Relaxed structures: Pt(111) on Bi2O3(−101) (bismite structure)

The metal film is strained to fit the substrate, and the learned potential PET-MAD placed it. DFT then relaxed the substrate's upper half and the film's two nearest planes, with the rest of the film rigid.

The interface (32 Bi, 48 O and 68 Pt atoms), relaxed in r2SCAN+rVV10:
148
Lattice="7.4915 0 0 0 16.1566 0 0 0 28.9995" pbc="T T F"
Bi 1.277 2.805 5.5
Bi 1.277 10.883 5.5
Bi 4.377 0.269 5.749
O 3.703 2.321 5.659
Bi 4.543 4.333 5.652
Bi 4.377 8.348 5.749
O 3.703 10.399 5.659
Bi 4.543 12.412 5.652
O 2.112 4.674 5.866
Bi 0.209 6.964 5.895
O 2.112 12.753 5.866
Bi 0.209 15.043 5.895
O 6.667 3.661 6.013
O 6.667 11.739 6.013
O 6.638 0.761 6.08
O 6.638 8.84 6.08
O 2.162 7.915 6.366
O 2.162 15.994 6.366
O 5.519 6.319 6.51
O 5.519 14.397 6.51
O 1.11 2.402 7.571
O 1.11 10.48 7.571
O 4.345 0.461 7.842
Bi 6.369 2.328 7.797
O 4.498 4.21 7.813
O 4.345 8.539 7.842
Bi 6.369 10.406 7.797
O 4.498 12.288 7.813
O 0.348 6.73 7.961
O 0.348 14.809 7.961
Bi 1.833 4.733 8.411
Bi 1.833 12.812 8.411
Bi 2.276 0.233 8.463
Bi 2.276 8.311 8.463
Bi 5.592 5.94 8.602
Bi 5.592 14.018 8.602
O 7.208 4.432 9.211
O 7.208 12.511 9.211
O 2.94 6.463 9.43
O 2.94 14.542 9.43
O 6.85 1.769 10.169
O 2.173 3.844 10.528
O 2.477 12.038 10.506
O 6.271 9.813 10.738
Bi 4.009 10.294 11.082
Bi 0.075 3.499 11.212
Bi 3.71 1.971 11.355
Bi 7.225 7.893 11.404
Bi 0.028 11.541 11.384
Bi 7.191 16.122 11.437
Bi 3.176 13.764 11.639
Bi 3.2 5.673 11.683
O 1.426 9.681 11.745
O 4.997 12.064 11.743
O 4.856 0.099 11.907
O 4.89 3.837 11.882
O 1.489 1.355 11.964
O 5.222 7.301 12.031
O 1.021 14.171 12.143
O 0.959 5.82 12.164
O 4.046 9.934 13.175
O 6.963 0.574 13.482
O 3.638 1.978 13.489
O 7.355 8.264 13.48
O 2.742 12.533 13.507
O 2.725 7.57 13.609
O 5.581 14.06 13.607
O 7.276 11.658 13.676
O 3.055 4.834 13.815
Bi 1.702 9.489 13.861
Bi 4.968 7.945 14.072
Bi 4.977 12.036 14.073
Bi 4.961 16.011 14.086
Bi 1.479 1.464 14.228
Bi 4.912 3.836 14.172
Bi 0.938 13.519 14.218
Bi 1.145 5.897 14.312
O 2.369 15.548 14.621
O 0.459 3.789 14.714
O 5.779 5.889 14.704
Pt 0.514 3.814 16.744
Pt 2.373 15.378 16.694
Pt 4.992 0.172 16.835
Pt 5.334 3.004 16.848
Pt 5.804 5.913 16.751
Pt 6.251 8.794 16.838
Pt 1.423 9.737 16.801
Pt 4.079 10.658 16.819
Pt 6.727 11.584 16.835
Pt 1.878 12.519 16.841
Pt 7.156 14.418 16.838
Pt 0.106 1.042 16.881
Pt 2.757 2.05 16.887
Pt 3.147 4.927 16.893
Pt 0.958 6.959 16.873
Pt 3.613 7.847 16.868
Pt 4.525 13.453 16.853
Pt 1.733 0.718 19.032
Pt 7.004 2.668 19.02
Pt 2.113 3.62 19.026
Pt 4.807 4.591 19.027
Pt 7.438 5.478 18.958
Pt 2.584 6.485 19.044
Pt 5.265 7.386 19.017
Pt 0.394 8.399 19.042
Pt 3.031 9.343 19.044
Pt 5.676 10.276 19.047
Pt 0.841 11.236 19.047
Pt 3.486 12.169 19.047
Pt 6.138 13.12 19.044
Pt 1.306 14.096 19.003
Pt 3.899 15.027 19.012
Pt 4.374 1.711 19.054
Pt 6.548 15.951 19.056
Pt 3.334 0.41 21.173
Pt 5.978 1.361 21.173
Pt 1.131 2.311 21.173
Pt 3.775 3.261 21.173
Pt 6.419 4.212 21.173
Pt 1.571 5.162 21.173
Pt 4.215 6.112 21.173
Pt 6.859 7.063 21.173
Pt 2.012 8.013 21.173
Pt 4.656 8.964 21.173
Pt 7.3 9.914 21.173
Pt 2.453 10.864 21.173
Pt 5.097 11.815 21.173
Pt 0.249 12.765 21.173
Pt 2.893 13.716 21.173
Pt 5.537 14.666 21.173
Pt 0.69 15.616 21.173
Pt 4.95 0.093 23.439
Pt 0.102 1.044 23.439
Pt 2.746 1.994 23.439
Pt 5.39 2.945 23.439
Pt 0.543 3.895 23.439
Pt 3.187 4.845 23.439
Pt 5.831 5.796 23.439
Pt 0.984 6.746 23.439
Pt 3.628 7.697 23.439
Pt 6.272 8.647 23.439
Pt 1.424 9.597 23.439
Pt 4.068 10.548 23.439
Pt 6.713 11.498 23.439
Pt 1.865 12.448 23.439
Pt 4.509 13.399 23.439
Pt 7.153 14.349 23.439
Pt 2.306 15.3 23.439

The substrate's slab alone (32 Bi and 48 O atoms), relaxed in r2SCAN+rVV10:
80
Lattice="7.4915 0 0 0 16.1566 0 0 0 28.9995" pbc="T T F"
Bi 1.277 2.805 5.5
Bi 1.277 10.883 5.5
Bi 4.377 0.269 5.749
O 3.703 2.321 5.659
Bi 4.543 4.333 5.652
Bi 4.377 8.348 5.749
O 3.703 10.399 5.659
Bi 4.543 12.412 5.652
O 2.112 4.674 5.866
Bi 0.209 6.964 5.895
O 2.112 12.753 5.866
Bi 0.209 15.043 5.895
O 6.667 3.661 6.013
O 6.667 11.739 6.013
O 6.638 0.761 6.08
O 6.638 8.84 6.08
O 2.162 7.915 6.366
O 2.162 15.994 6.366
O 5.519 6.319 6.51
O 5.519 14.397 6.51
O 1.11 2.402 7.571
O 1.11 10.48 7.571
O 4.345 0.461 7.842
Bi 6.369 2.328 7.797
O 4.498 4.21 7.813
O 4.345 8.539 7.842
Bi 6.369 10.406 7.797
O 4.498 12.288 7.813
O 0.348 6.73 7.961
O 0.348 14.809 7.961
Bi 1.833 4.733 8.411
Bi 1.833 12.812 8.411
Bi 2.276 0.233 8.463
Bi 2.276 8.311 8.463
Bi 5.592 5.94 8.602
Bi 5.592 14.018 8.602
O 7.208 4.432 9.211
O 7.208 12.511 9.211
O 2.94 6.463 9.43
O 2.94 14.542 9.43
O 6.399 1.7 10.412
O 2.394 3.842 10.438
O 6.392 9.78 10.423
O 2.408 11.921 10.44
Bi 4.206 1.873 11.073
Bi 4.189 9.975 11.064
Bi 0.183 3.414 11.272
Bi 7.24 7.86 11.296
Bi 0.18 11.486 11.275
Bi 7.247 15.943 11.297
O 1.432 1.335 11.691
Bi 3.182 5.514 11.651
O 1.435 9.422 11.688
Bi 3.183 13.6 11.651
O 5.059 3.771 11.816
O 5.071 7.828 11.832
O 5.057 11.858 11.812
O 5.067 15.94 11.832
O 0.938 5.762 11.997
O 0.942 13.843 11.993
O 3.897 1.768 13.172
O 3.904 9.848 13.16
O 7.309 0.029 13.404
O 7.31 8.114 13.4
O 2.735 4.385 13.547
O 2.731 12.463 13.542
O 7.329 3.561 13.678
O 2.729 7.357 13.71
O 7.325 11.642 13.673
O 2.728 15.435 13.717
Bi 1.728 1.177 13.771
O 5.579 5.792 13.827
Bi 1.729 9.254 13.766
O 5.577 13.874 13.812
Bi 5.064 3.768 13.975
Bi 4.942 7.797 13.954
Bi 5.063 11.847 13.971
Bi 4.941 15.879 13.96
Bi 0.911 5.427 14.071
Bi 0.915 13.508 14.065

The substrate's slab alone (32 Bi and 48 O atoms), relaxed in r2SCAN+rVV10:
80
Lattice="7.4915 0 0 0 16.1566 0 0 0 28.9995" pbc="T T F"
Bi 1.277 2.805 5.5
Bi 1.277 10.883 5.5
Bi 4.377 0.269 5.749
O 3.703 2.321 5.659
Bi 4.543 4.333 5.652
Bi 4.377 8.348 5.749
O 3.703 10.399 5.659
Bi 4.543 12.412 5.652
O 2.112 4.674 5.866
Bi 0.209 6.964 5.895
O 2.112 12.753 5.866
Bi 0.209 15.043 5.895
O 6.667 3.661 6.013
O 6.667 11.739 6.013
O 6.638 0.761 6.08
O 6.638 8.84 6.08
O 2.162 7.915 6.366
O 2.162 15.994 6.366
O 5.519 6.319 6.51
O 5.519 14.397 6.51
O 1.11 2.402 7.571
O 1.11 10.48 7.571
O 4.345 0.461 7.842
Bi 6.369 2.328 7.797
O 4.498 4.21 7.813
O 4.345 8.539 7.842
Bi 6.369 10.406 7.797
O 4.498 12.288 7.813
O 0.348 6.73 7.961
O 0.348 14.809 7.961
Bi 1.833 4.733 8.411
Bi 1.833 12.812 8.411
Bi 2.276 0.233 8.463
Bi 2.276 8.311 8.463
Bi 5.592 5.94 8.602
Bi 5.592 14.018 8.602
O 7.208 4.432 9.211
O 7.208 12.511 9.211
O 2.94 6.463 9.43
O 2.94 14.542 9.43
O 6.338 1.755 10.455
O 2.433 3.868 10.466
O 6.337 9.834 10.455
O 2.433 11.946 10.466
Bi 4.055 2.131 11
Bi 4.056 10.21 11
Bi 7.166 7.902 11.239
Bi 7.166 15.98 11.239
Bi 0.158 3.423 11.283
Bi 0.159 11.502 11.283
O 1.458 1.398 11.635
O 1.458 9.476 11.635
Bi 3.127 5.669 11.692
Bi 3.127 13.747 11.692
O 5.017 3.922 11.804
O 5.068 7.685 11.806
O 5.017 12 11.803
O 5.068 15.764 11.806
O 0.862 5.79 11.999
O 0.862 13.868 11.999
O 3.909 1.813 13.069
O 3.909 9.892 13.068
O 7.288 0.111 13.339
O 7.288 8.189 13.339
O 2.713 4.435 13.554
O 2.737 7.379 13.617
O 2.713 12.513 13.554
O 2.737 15.457 13.617
Bi 1.73 1.188 13.707
O 7.301 3.56 13.663
Bi 1.73 9.266 13.706
O 7.302 11.638 13.663
Bi 4.966 7.833 13.903
Bi 4.965 15.912 13.903
Bi 4.987 3.809 13.972
O 5.626 5.816 13.998
Bi 4.987 11.887 13.972
O 5.626 13.894 13.998
Bi 0.825 5.421 14.069
Bi 0.825 13.499 14.069

The strained film alone (68 Pt atoms), relaxed in r2SCAN+rVV10:
68
Lattice="7.4915 0 0 0 16.1566 0 0 0 28.9995" pbc="T T F"
Pt 2.867 0.783 16.536
Pt 5.511 1.734 16.536
Pt 0.664 2.684 16.536
Pt 3.308 3.635 16.536
Pt 5.952 4.585 16.536
Pt 1.104 5.535 16.536
Pt 3.748 6.486 16.536
Pt 6.392 7.436 16.536
Pt 1.545 8.386 16.536
Pt 4.189 9.337 16.536
Pt 6.833 10.287 16.536
Pt 1.986 11.238 16.536
Pt 4.63 12.188 16.536
Pt 7.274 13.138 16.536
Pt 2.426 14.089 16.536
Pt 5.07 15.039 16.536
Pt 0.223 15.99 16.536
Pt 4.491 0.407 18.716
Pt 7.135 1.357 18.716
Pt 2.288 2.308 18.716
Pt 4.932 3.258 18.716
Pt 0.084 4.209 18.716
Pt 2.729 5.159 18.716
Pt 5.372 6.109 18.716
Pt 0.525 7.06 18.716
Pt 3.169 8.01 18.716
Pt 5.813 8.961 18.716
Pt 0.966 9.911 18.716
Pt 3.61 10.861 18.716
Pt 6.254 11.812 18.716
Pt 1.406 12.762 18.716
Pt 4.05 13.713 18.716
Pt 6.694 14.663 18.716
Pt 1.847 15.613 18.716
Pt 6.112 0.044 20.846
Pt 1.264 0.995 20.846
Pt 3.909 1.945 20.846
Pt 6.553 2.895 20.846
Pt 1.705 3.846 20.846
Pt 4.349 4.796 20.846
Pt 6.993 5.747 20.846
Pt 2.146 6.697 20.846
Pt 4.79 7.647 20.846
Pt 7.434 8.598 20.846
Pt 2.587 9.548 20.846
Pt 5.231 10.498 20.846
Pt 0.383 11.449 20.846
Pt 3.027 12.399 20.846
Pt 5.671 13.35 20.846
Pt 0.824 14.3 20.846
Pt 3.468 15.25 20.846
Pt 2.88 0.678 23.112
Pt 5.524 1.628 23.112
Pt 0.677 2.579 23.112
Pt 3.321 3.529 23.112
Pt 5.965 4.479 23.112
Pt 1.118 5.43 23.112
Pt 3.762 6.38 23.112
Pt 6.406 7.33 23.112
Pt 1.558 8.281 23.112
Pt 4.202 9.231 23.112
Pt 6.846 10.182 23.112
Pt 1.999 11.132 23.112
Pt 4.643 12.082 23.112
Pt 7.287 13.033 23.112
Pt 2.44 13.983 23.112
Pt 5.084 14.934 23.112
Pt 0.236 15.884 23.112
